Relaxed point defects in Sn2Ta7C6Na (P-6m2)

Each is one defect in a periodic cell, named by the atoms that it adds and removes. Nearby atoms may have rearranged, and its site needn't be the most stable one. Unless it was free, the lattice is the bulk crystal's, which may come from another functional.

One interstitial He atom (C84HeNa14Sn28Ta98), relaxed in r2SCAN with the lattice free:
225
Lattice="6.3476 5.4972 0 1.5869 -8.2458 0 0 0 -50.8468" pbc="T T T"
Ta 3.174 -5.497 -48.492
Ta 1.587 -2.749 -48.492
Ta 4.761 -2.749 -48.492
Ta 0 0 -48.492
Ta 3.174 0 -48.492
Ta 6.348 0 -48.492
Ta 4.761 2.749 -48.492
C 1.587 -4.581 -47.331
C 4.761 -4.581 -47.331
C 3.174 -1.832 -47.331
C 6.348 -1.832 -47.331
C 1.587 0.916 -47.331
C 4.761 0.916 -47.331
C 6.348 3.665 -47.331
Ta 1.587 -6.413 -46.048
Ta 3.174 -3.665 -46.048
Ta 6.348 -3.665 -46.048
Ta 1.587 -0.916 -46.048
Ta 4.761 -0.916 -46.048
Ta 3.174 1.833 -46.048
Ta 6.348 1.832 -46.048
C 3.174 -5.497 -44.747
C 1.587 -2.749 -44.747
C 4.761 -2.749 -44.747
C 0 0 -44.747
C 3.174 0 -44.747
C 6.348 0 -44.747
C 4.761 2.749 -44.747
Ta 1.587 -4.581 -43.447
Ta 4.76 -4.58 -43.446
Ta 3.174 -1.832 -43.447
Ta 6.348 -1.832 -43.447
Ta 1.587 0.916 -43.447
Ta 4.76 0.916 -43.446
Ta 6.348 3.665 -43.446
C 1.587 -6.413 -42.177
C 3.174 -3.665 -42.177
C 6.348 -3.665 -42.178
C 1.587 -0.916 -42.177
C 4.761 -0.916 -42.177
C 3.174 1.832 -42.178
C 6.347 1.832 -42.178
Ta 3.174 -5.497 -40.879
Ta 1.587 -2.749 -40.879
Ta 4.761 -2.748 -40.879
Ta 0 0 -40.879
Ta 3.174 0 -40.879
Ta 6.348 0 -40.879
Ta 4.761 2.749 -40.879
C 1.587 -4.581 -39.605
C 4.761 -4.581 -39.605
C 3.174 -1.832 -39.604
C 6.347 -1.832 -39.605
C 1.587 0.916 -39.605
C 4.76 0.916 -39.605
C 6.348 3.665 -39.605
Ta 1.587 -6.413 -38.349
Ta 3.174 -3.665 -38.348
Ta 6.348 -3.665 -38.349
Ta 1.587 -0.916 -38.348
Ta 4.761 -0.916 -38.348
Ta 3.174 1.833 -38.349
Ta 6.347 1.832 -38.349
C 3.174 -5.497 -37.03
C 1.587 -2.748 -37.03
C 4.761 -2.749 -37.03
C 0 0 -37.03
C 3.174 0 -37.03
C 6.348 0 -37.03
C 4.761 2.749 -37.03
Ta 1.587 -4.581 -35.731
Ta 4.761 -4.58 -35.73
Ta 3.174 -1.832 -35.729
Ta 6.348 -1.832 -35.731
Ta 1.587 0.916 -35.731
Ta 4.76 0.916 -35.73
Ta 6.348 3.664 -35.73
C 1.587 -6.413 -34.453
C 3.175 -3.665 -34.454
C 6.347 -3.664 -34.454
C 1.586 -0.917 -34.454
C 4.76 -0.915 -34.454
C 3.173 1.831 -34.454
C 6.349 1.833 -34.454
Ta 3.174 -5.497 -33.279
Ta 1.589 -2.751 -33.276
Ta 4.761 -2.746 -33.276
Ta 0 0 -33.279
Ta 3.171 -0.001 -33.276
Ta 6.347 0 -33.279
Ta 4.761 2.749 -33.28
Sn 1.589 -4.584 -30.88
Sn 4.776 -4.569 -30.886
Sn 3.174 -1.832 -30.864
Sn 6.349 -1.829 -30.88
Sn 1.584 0.916 -30.88
Sn 4.743 0.923 -30.886
Sn 6.35 3.646 -30.886
Na 3.271 -5.427 -28.285
Na 6.238 0.049 -28.285
Na 6.36 5.378 -28.285
Na 4.752 -2.771 -28.155
Na 1.572 -2.73 -28.155
Na 3.197 0.004 -28.155
Na 4.761 2.749 -28.137
He 1.587 -6.413 -27.6
Sn 3.015 -3.743 -25.51
Sn 6.531 -3.585 -25.504
Sn 4.908 -1.015 -25.51
Sn 1.599 -0.74 -25.51
Sn 6.325 1.633 -25.504
Sn 3.012 1.952 -25.504
Sn 1.587 -6.413 -24.732
Na 4.761 2.749 -22.858
Na 1.576 -2.783 -22.829
Na 4.796 -2.74 -22.829
Na 3.149 0.026 -22.829
Na 3.233 -5.446 -22.504
Na 0.015 -0.077 -22.504
Na 6.273 0.025 -22.504
Sn 1.59 -4.575 -19.968
Sn 4.783 -4.559 -19.993
Sn 3.174 -1.832 -20.03
Sn 6.341 -1.832 -19.968
Sn 1.59 0.91 -19.968
Sn 4.73 0.925 -19.993
Sn 6.355 3.634 -19.993
Ta 3.175 -5.497 -17.583
Ta 1.589 -2.748 -17.589
Ta 4.759 -2.747 -17.589
Ta 0 -0.001 -17.583
Ta 3.174 -0.003 -17.589
Ta 6.347 0.001 -17.583
Ta 4.761 2.749 -17.59
C 1.587 -6.413 -16.41
C 3.173 -3.664 -16.41
C 6.344 -3.665 -16.411
C 1.588 -0.916 -16.41
C 4.761 -0.917 -16.41
C 3.176 1.83 -16.411
C 6.349 1.835 -16.411
Ta 1.587 -4.582 -15.133
Ta 4.761 -4.58 -15.134
Ta 3.174 -1.832 -15.134
Ta 6.348 -1.832 -15.133
Ta 1.586 0.917 -15.133
Ta 4.76 0.916 -15.134
Ta 6.348 3.664 -15.134
C 3.174 -5.497 -13.834
C 1.587 -2.748 -13.834
C 4.761 -2.749 -13.834
C 0 0 -13.834
C 3.174 0 -13.834
C 6.348 0 -13.834
C 4.761 2.749 -13.834
Ta 1.587 -6.413 -12.514
Ta 3.173 -3.665 -12.515
Ta 6.348 -3.665 -12.515
Ta 1.587 -0.915 -12.515
Ta 4.762 -0.917 -12.515
Ta 3.174 1.833 -12.515
Ta 6.347 1.832 -12.515
C 1.587 -4.581 -11.259
C 4.761 -4.581 -11.259
C 3.174 -1.832 -11.26
C 6.347 -1.833 -11.259
C 1.587 0.916 -11.259
C 4.76 0.916 -11.259
C 6.348 3.665 -11.259
Ta 3.174 -5.497 -9.985
Ta 1.587 -2.749 -9.984
Ta 4.761 -2.748 -9.984
Ta 0 0 -9.985
Ta 3.173 0 -9.984
Ta 6.348 0 -9.985
Ta 4.761 2.749 -9.984
C 1.587 -6.413 -8.686
C 3.174 -3.665 -8.686
C 6.348 -3.665 -8.686
C 1.587 -0.916 -8.686
C 4.761 -0.916 -8.686
C 3.174 1.833 -8.686
C 6.348 1.832 -8.686
Ta 1.587 -4.581 -7.417
Ta 4.76 -4.581 -7.417
Ta 3.174 -1.832 -7.417
Ta 6.348 -1.833 -7.417
Ta 1.587 0.916 -7.417
Ta 4.76 0.916 -7.417
Ta 6.348 3.665 -7.417
C 3.174 -5.497 -6.117
C 1.587 -2.749 -6.117
C 4.761 -2.749 -6.117
C 0 0 -6.117
C 3.174 0 -6.117
C 6.348 0 -6.117
C 4.761 2.749 -6.117
Ta 1.587 -6.413 -4.815
Ta 3.174 -3.665 -4.815
Ta 6.348 -3.665 -4.815
Ta 1.587 -0.916 -4.815
Ta 4.761 -0.916 -4.815
Ta 3.174 1.832 -4.815
Ta 6.348 1.832 -4.815
C 1.587 -4.581 -3.532
C 4.761 -4.581 -3.532
C 3.174 -1.832 -3.532
C 6.348 -1.832 -3.532
C 1.587 0.916 -3.532
C 4.761 0.916 -3.532
C 6.348 3.665 -3.532
Ta 3.174 -5.497 -2.372
Ta 1.587 -2.749 -2.372
Ta 4.761 -2.749 -2.372
Ta 0 0 -2.372
Ta 3.174 0 -2.372
Ta 6.348 0 -2.372
Ta 4.761 2.749 -2.372
Sn 1.587 -6.413 -0.008
Sn 3.174 -3.665 -0.008
Sn 6.348 -3.665 -0.008
Sn 1.587 -0.916 -0.008
Sn 4.761 -0.916 -0.008
Sn 3.174 1.832 -0.008
Sn 6.348 1.832 -0.008
